Relaxed structures: Cr8N

Films of Cr8N with (100) faces were cut to different thicknesses. Each has the bulk's composition, and bare surfaces. The in-plane lattice was held at the bulk's, and all atoms relaxed.

The (100) surface of Cr8N (P42/mnm), 4.1 Å film, relaxed in r2SCAN:
9
Lattice="8.2795 0 0 0 2.8375 0 0 0 15.6265" pbc="T T F"
Cr 1.365 0 6.513
Cr 5.172 0 6.9
Cr 3.198 1.419 6.878
Cr 7.175 1.419 7.135
N 0 0 7.813
Cr 1.105 1.419 8.491
Cr 3.108 0 8.726
Cr 5.082 1.419 8.749
Cr 6.915 0 9.114

The (100) surface of Cr8N (P42/mnm), 4.1 Å film, relaxed in PBEsol:
9
Lattice="8.2395 0 0 0 2.8216 0 0 0 15.6265" pbc="T T F"
Cr 1.352 0 6.514
Cr 5.145 0 6.904
Cr 3.175 1.411 6.881
Cr 7.147 1.411 7.125
N 0 0 7.813
Cr 1.092 1.411 8.502
Cr 3.095 0 8.723
Cr 5.064 1.411 8.746
Cr 6.887 0 9.112

The (100) surface of Cr8N (P42/mnm), 8.2 Å film, relaxed in r2SCAN:
18
Lattice="8.2795 0 0 0 2.8375 0 0 0 19.7462" pbc="T T F"
Cr 1.604 0 6.483
Cr 5.13 0 6.928
Cr 3.198 1.419 6.976
Cr 7.023 1.419 7.048
N 0.062 0 7.491
Cr 0.918 1.419 8.663
Cr 3.07 0 8.891
Cr 7.028 0 8.989
Cr 5.085 1.419 8.958
Cr 0.945 0 10.788
Cr 2.889 1.419 10.757
Cr 7.209 1.419 10.856
Cr 5.058 0 11.083
N 4.202 1.419 12.256
Cr 2.883 0 12.698
Cr 7.338 0 12.77
Cr 0.99 1.419 12.818
Cr 5.744 1.419 13.264

The (100) surface of Cr8N (P42/mnm), 8.2 Å film, relaxed in PBEsol:
18
Lattice="8.2395 0 0 0 2.8216 0 0 0 19.7462" pbc="T T F"
Cr 1.566 0 6.516
Cr 5.106 0 6.952
Cr 3.195 1.411 6.954
Cr 7.03 1.411 7.045
N 0.043 0 7.549
Cr 0.904 1.411 8.664
Cr 3.06 0 8.875
Cr 5.066 1.411 8.945
Cr 6.987 0 9.025
Cr 2.867 1.411 10.721
Cr 0.946 0 10.801
Cr 7.179 1.411 10.871
Cr 5.024 0 11.082
N 4.163 1.411 12.197
Cr 2.911 0 12.701
Cr 7.315 0 12.793
Cr 0.986 1.411 12.795
Cr 5.686 1.411 13.231

The (100) surface of Cr8N (P42/mnm), 12.4 Å film, relaxed in r2SCAN:
27
Lattice="8.2795 0 0 0 2.8375 0 0 0 23.866" pbc="T T F"
Cr 1.588 0 6.485
Cr 5.13 0 6.94
Cr 3.185 1.419 6.919
Cr 7.03 1.419 7.047
N 0.051 0 7.502
Cr 0.867 1.419 8.672
Cr 3.05 0 8.863
Cr 5.094 1.419 8.919
Cr 7.053 0 9.027
Cr 2.785 1.419 10.652
Cr 0.936 0 10.854
Cr 7.221 1.419 10.943
Cr 5.109 0 10.987
N 4.14 1.419 11.933
Cr 3.171 0 12.879
Cr 1.058 1.419 12.923
Cr 7.344 0 13.012
Cr 5.494 1.419 13.214
Cr 1.227 0 14.839
Cr 3.185 1.419 14.947
Cr 5.229 0 15.003
Cr 7.413 1.419 15.194
N 8.228 0 16.363
Cr 1.249 1.419 16.819
Cr 3.15 0 16.926
Cr 5.095 1.419 16.946
Cr 6.691 0 17.381

The (100) surface of Cr8N (P42/mnm), 12.4 Å film, relaxed in PBEsol:
27
Lattice="8.2395 0 0 0 2.8216 0 0 0 23.866" pbc="T T F"
Cr 1.546 0 6.534
Cr 3.174 1.411 6.91
Cr 5.09 0 6.969
Cr 7.025 1.411 7.059
N 0.02 0 7.567
Cr 0.857 1.411 8.684
Cr 3.031 0 8.857
Cr 5.062 1.411 8.914
Cr 6.999 0 9.068
Cr 2.772 1.411 10.652
Cr 0.923 0 10.858
Cr 5.068 0 10.998
Cr 7.182 1.411 10.965
N 4.12 1.411 11.933
Cr 3.172 0 12.868
Cr 1.057 1.411 12.901
Cr 7.317 0 13.008
Cr 5.468 1.411 13.214
Cr 1.241 0 14.798
Cr 5.208 0 15.009
Cr 3.177 1.411 14.952
Cr 7.383 1.411 15.182
N 8.22 0 16.299
Cr 1.214 1.411 16.807
Cr 3.149 0 16.897
Cr 5.065 1.411 16.956
Cr 6.694 0 17.332

The (100) surface of Cr8N (P42/mnm), 16.5 Å film, relaxed in r2SCAN:
36
Lattice="8.2795 0 0 0 2.8375 0 0 0 27.9857" pbc="T T F"
Cr 1.596 0 6.474
Cr 5.139 0 6.922
Cr 3.193 1.419 6.921
Cr 7.027 1.419 7.042
N 0.059 0 7.485
Cr 0.875 1.419 8.664
Cr 3.061 0 8.848
Cr 5.094 1.419 8.916
Cr 7.058 0 9.009
Cr 2.782 1.419 10.656
Cr 0.946 0 10.826
Cr 7.216 1.419 10.935
Cr 5.126 0 10.988
N 4.149 1.419 11.922
Cr 3.222 0 12.88
Cr 1.064 1.419 12.895
Cr 7.319 0 12.977
Cr 5.451 1.419 13.255
Cr 1.311 0 14.731
Cr 3.179 1.419 15.009
Cr 5.204 0 15.091
Cr 7.361 1.419 15.105
N 0.009 0 16.064
Cr 0.986 1.419 16.998
Cr 3.076 0 17.051
Cr 5.086 1.419 17.159
Cr 6.922 0 17.329
Cr 2.918 1.419 18.977
Cr 0.955 0 19.069
Cr 7.201 1.419 19.138
Cr 5.014 0 19.322
N 4.199 1.419 20.501
Cr 2.887 0 20.944
Cr 7.332 0 21.065
Cr 1 1.419 21.064
Cr 5.736 1.419 21.511

The (100) surface of Cr8N (P42/mnm), 16.5 Å film, relaxed in PBEsol:
36
Lattice="8.2395 0 0 0 2.8216 0 0 0 27.9857" pbc="T T F"
Cr 1.561 0 6.536
Cr 3.187 1.411 6.922
Cr 5.104 0 6.97
Cr 7.029 1.411 7.063
N 0.033 0 7.562
Cr 0.868 1.411 8.685
Cr 3.046 0 8.858
Cr 5.068 1.411 8.924
Cr 7.01 0 9.06
Cr 2.772 1.411 10.667
Cr 0.935 0 10.843
Cr 5.092 0 11.011
Cr 7.184 1.411 10.965
N 4.132 1.411 11.933
Cr 3.22 0 12.883
Cr 1.065 1.411 12.888
Cr 7.297 0 12.98
Cr 5.434 1.411 13.262
Cr 1.314 0 14.724
Cr 3.177 1.411 15.006
Cr 5.185 0 15.097
Cr 7.339 1.411 15.102
N 0.012 0 16.053
Cr 3.064 0 17.021
Cr 0.972 1.411 16.975
Cr 5.055 1.411 17.143
Cr 6.892 0 17.319
Cr 2.89 1.411 18.926
Cr 0.948 0 19.062
Cr 7.165 1.411 19.127
Cr 4.988 0 19.3
N 4.153 1.411 20.423
Cr 2.909 0 20.923
Cr 0.984 1.411 21.016
Cr 7.306 0 21.063
Cr 5.681 1.411 21.45
